Relaxed point defects in MgBeAl2Si2N6 (Cm)

Each is one defect in a periodic cell, named by the atoms that it adds and removes. Nearby atoms may have rearranged, and its site needn't be the most stable one. Unless it was free, the lattice is the bulk crystal's, which may come from another functional.

One interstitial Na atom (Al16Be8Mg8N48NaSi16, charge +1), loosely relaxed in r2SCAN:
97
Lattice="5.291 9.1591 -0.0004 -5.291 9.1591 0.0004 5.2886 0 9.6641" pbc="T T T"
Mg -5.263 9.186 0.008
N 1.526 2.728 0.534
N 1.615 6.325 0.499
N -1.029 7.39 0.455
N 4.236 7.404 0.457
N -3.249 9.141 0.545
N 4.19 10.943 0.46
N -1.094 10.977 0.472
N 1.56 11.983 0.458
N -0.629 13.77 0.545
N 1.644 15.505 0.502
N -0.613 4.582 0.551
N 1.988 9.183 0.551
Mg 2.612 4.39 0.696
Be -3.546 9.138 2.338
Be -0.929 4.575 2.357
Al 1.687 6.147 2.432
Al -0.928 7.632 2.353
Al 4.359 7.632 2.359
Be 1.719 9.174 2.351
Al -0.94 10.698 2.368
Al 4.328 10.679 2.353
Al 1.71 12.199 2.376
Be -0.856 13.736 2.4
Al 1.739 15.265 2.412
Al 1.643 2.931 2.484
N 2.631 4.534 2.707
N 0.026 9.168 2.69
N 5.324 9.162 2.679
N 2.675 13.722 2.73
N -0.117 3.074 2.993
N -0.086 6.066 2.986
N -2.7 7.688 2.973
N 2.583 7.687 2.989
N -2.707 10.591 3.013
N 2.562 10.618 2.975
N -0.083 12.263 2.98
N -0.084 15.214 2.959
Si 2.585 1.466 4.739
Si -0.059 6.077 4.707
Si 5.204 6.077 4.683
Si 2.584 7.669 4.721
Si 2.565 10.628 4.703
Si -0.075 12.234 4.709
Si 5.213 12.219 4.709
Si 2.587 16.837 4.694
Mg 0.008 9.172 4.829
Mg 5.299 9.152 4.825
Mg 2.64 4.559 4.881
Mg 2.645 13.707 4.91
N 1.535 15.554 5.21
N 1.557 2.776 5.282
N 1.575 6.353 5.285
N -1.079 7.377 5.299
N 4.21 7.382 5.294
N -1.091 10.937 5.308
N 4.194 10.926 5.299
N 1.526 11.894 5.262
N 4.714 13.729 5.332
N 4.663 4.581 5.36
N 2.007 9.144 5.38
N 7.301 9.145 5.389
Al 6.906 6.119 7.042
Be 4.406 13.647 7.007
Al 1.685 12.174 7.142
N 2.636 13.717 7.115
Al 4.35 1.547 7.204
Be 4.374 4.573 7.171
Al 1.722 6.12 7.185
Al 4.349 7.625 7.198
Be 1.725 9.16 7.179
Be 7.008 9.153 7.175
Al 4.338 10.688 7.192
Al 6.99 12.187 7.186
Al 4.373 16.811 7.181
N 2.668 4.567 7.497
N 0.028 9.177 7.533
N 5.311 9.16 7.53
N 5.223 3.104 7.829
N 5.214 6.052 7.814
N 7.858 7.635 7.828
N 2.579 7.676 7.824
N 2.564 10.646 7.828
N 7.854 10.631 7.818
N 5.202 12.264 7.802
N 5.253 15.237 7.842
Na 3.29 14.808 8.702
Si 5.261 6.065 9.548
Si 2.627 7.664 9.55
Si 7.856 10.67 9.543
Si 5.221 12.267 9.536
Si 5.221 3.082 9.557
Mg 2.682 4.569 9.646
Si 7.855 7.723 9.58
Si 2.574 10.641 9.551
Si 5.344 15.274 9.598
Mg 5.28 9.184 9.663

One interstitial Na atom (Al16Be8Mg8N48NaSi16, charge -1), loosely relaxed in r2SCAN:
97
Lattice="5.291 9.1591 -0.0004 -5.291 9.1591 0.0004 5.2886 0 9.6641" pbc="T T T"
N 1.583 11.95 0.42
N 1.524 2.761 0.53
N -0.697 4.603 0.547
N 1.558 6.218 0.498
N -1.056 7.425 0.462
N 4.298 7.354 0.51
N -3.333 9.145 0.529
N -1.103 10.934 0.47
N 4.212 11.027 0.527
N -0.623 13.736 0.541
N 1.659 15.466 0.486
Mg 2.604 4.425 0.645
N 1.78 9.192 0.663
Be -0.959 4.588 2.343
Al 1.669 6.161 2.343
Be -3.606 9.145 2.337
Al 1.712 12.187 2.323
Al 4.342 7.634 2.362
Al -0.938 7.651 2.37
Be 1.637 9.164 2.371
Al -0.945 10.68 2.38
Al 4.322 10.694 2.371
Be -0.872 13.735 2.385
Al 1.732 15.249 2.398
Al 1.64 2.97 2.469
N 2.639 4.547 2.708
N 5.29 9.169 2.747
N -0.025 9.168 2.839
N 2.652 13.713 2.766
N -0.122 3.103 2.997
N -0.102 6.068 2.984
N -2.732 7.684 2.961
N 2.56 7.68 2.988
N -2.733 10.61 2.99
N 2.547 10.632 2.986
N -0.082 12.258 2.969
N -0.085 15.211 2.963
Si 2.558 1.494 4.714
Si -0.085 6.091 4.697
Si 5.197 6.078 4.68
Si 2.569 7.672 4.7
Si 2.556 10.652 4.698
Si -0.086 12.243 4.696
Si 5.195 12.255 4.707
Si 2.563 16.844 4.683
Mg 2.629 4.59 4.872
Mg 0.004 9.194 4.94
Mg 5.258 9.166 4.873
Mg 2.622 13.72 4.932
N 1.518 15.559 5.225
N 1.534 2.807 5.265
N 1.54 6.382 5.288
N -1.109 7.379 5.283
N 4.185 7.364 5.289
N 7.28 9.167 5.347
N -1.129 10.979 5.292
N 4.173 10.972 5.3
N 1.506 11.905 5.29
N 4.656 4.587 5.355
N 2.05 9.158 5.375
N 4.683 13.752 5.355
Al 6.876 6.144 7.077
Be 1.747 9.18 7.143
Be 7.004 9.184 7.112
Be 4.363 13.684 7.064
Al 4.351 16.838 7.148
Al 4.306 1.573 7.185
Be 4.353 4.595 7.172
Al 1.686 6.146 7.179
Al 4.316 7.615 7.183
Al 4.31 10.718 7.181
Al 1.661 12.195 7.174
Al 6.951 12.22 7.172
N 2.615 13.744 7.201
N 0.052 9.21 7.36
N 5.274 9.169 7.445
N 2.638 4.596 7.455
N 7.826 7.677 7.743
N 7.806 10.687 7.749
N 5.194 3.121 7.843
N 5.17 6.065 7.817
N 2.554 7.692 7.827
N 2.546 10.658 7.836
N 5.172 12.275 7.802
N 5.224 15.259 7.849
Na 3.215 15.013 8.779
Si 8.197 8.248 9.397
Mg 5.213 0.074 9.544
Si 7.958 10.498 9.503
Si 5.243 12.231 9.543
Si 5.198 3.123 9.584
Mg 2.656 4.521 9.588
Si 5.265 6.073 9.576
Si 2.596 7.668 9.561
Mg 5.252 9.155 9.561
Si 2.544 10.645 9.566
Si 5.339 15.25 9.614

One interstitial Na atom (Al16Be8Mg8N48NaSi16, atomic moments summing to 0.4 μB), loosely relaxed in r2SCAN:
97
Lattice="5.291 9.1591 -0.0004 -5.291 9.1591 0.0004 5.2886 0 9.6641" pbc="T T T"
Mg -5.246 9.211 0.02
N -1.02 7.381 0.443
N 1.615 6.349 0.502
N 4.242 7.421 0.452
N -3.226 9.123 0.543
N 1.976 9.18 0.547
N 4.148 10.946 0.461
N -1.1 10.974 0.489
N 1.536 11.983 0.452
N 1.643 15.503 0.491
Mg 2.561 4.247 0.642
N -0.607 4.581 0.556
N -0.61 13.786 0.578
N 1.414 2.559 0.679
Al -0.918 7.629 2.34
Be -3.536 9.141 2.328
Al 4.324 10.684 2.347
Be -0.924 4.576 2.355
Al 1.702 6.128 2.401
Al 4.355 7.64 2.351
Be 1.715 9.172 2.353
Al -0.933 10.698 2.379
Al 1.702 12.198 2.369
Be -0.868 13.735 2.381
Al 1.73 15.269 2.4
Al 1.623 2.895 2.529
N 2.619 4.506 2.69
N 0.028 9.163 2.704
N 5.327 9.165 2.68
N 2.671 13.726 2.713
N -0.073 6.069 2.975
N -2.691 7.686 2.961
N 2.582 7.68 2.987
N -2.689 10.573 3.039
N 2.557 10.622 2.987
N 5.151 12.232 3.013
N -0.08 12.264 2.997
N -0.097 15.219 2.951
Si -0.045 6.082 4.695
Si 5.192 6.088 4.673
Si 2.584 7.678 4.718
Si 2.557 10.647 4.721
Si -0.056 12.239 4.731
Si 5.216 12.213 4.718
Si 2.592 16.847 4.68
Si 2.603 1.465 4.756
Mg 0.009 9.177 4.846
Mg 5.306 9.156 4.831
Mg 2.637 4.558 4.872
Mg 2.657 13.722 4.874
N 1.511 15.597 5.172
N 1.564 2.769 5.285
N 1.581 6.364 5.282
N -1.077 7.375 5.295
N 4.205 7.393 5.293
N -1.081 10.944 5.329
N 4.195 10.926 5.31
N 1.535 11.909 5.301
N 4.765 13.734 5.312
N 4.659 4.591 5.359
N 2.005 9.149 5.381
N 7.312 9.147 5.396
N 2.691 13.816 6.929
Al 6.925 6.148 6.999
Be 4.414 13.678 6.97
Al 4.367 1.555 7.221
Be 4.386 4.574 7.174
Al 1.719 6.12 7.184
Al 4.352 7.623 7.196
Be 1.728 9.168 7.181
Be 7.014 9.156 7.177
Al 4.328 10.691 7.2
Al 6.987 12.191 7.192
Al 4.366 16.801 7.19
Al 1.76 12.279 7.253
N 2.67 4.569 7.499
N 0.025 9.17 7.535
N 5.311 9.163 7.526
N 5.232 3.11 7.844
N 5.234 6.055 7.801
N 7.857 7.64 7.829
N 2.583 7.669 7.819
N 2.557 10.629 7.829
N 7.852 10.634 7.813
N 5.194 12.276 7.794
N 5.249 15.236 7.845
Na 3.246 14.71 8.698
Si 5.284 6.055 9.539
Si 2.634 7.656 9.545
Si 7.832 10.67 9.54
Si 5.183 12.285 9.532
Si 5.225 3.069 9.576
Si 7.86 7.718 9.578
Si 2.559 10.656 9.559
Si 5.33 15.275 9.6
Mg 2.681 4.561 9.655
Mg 5.269 9.187 9.658
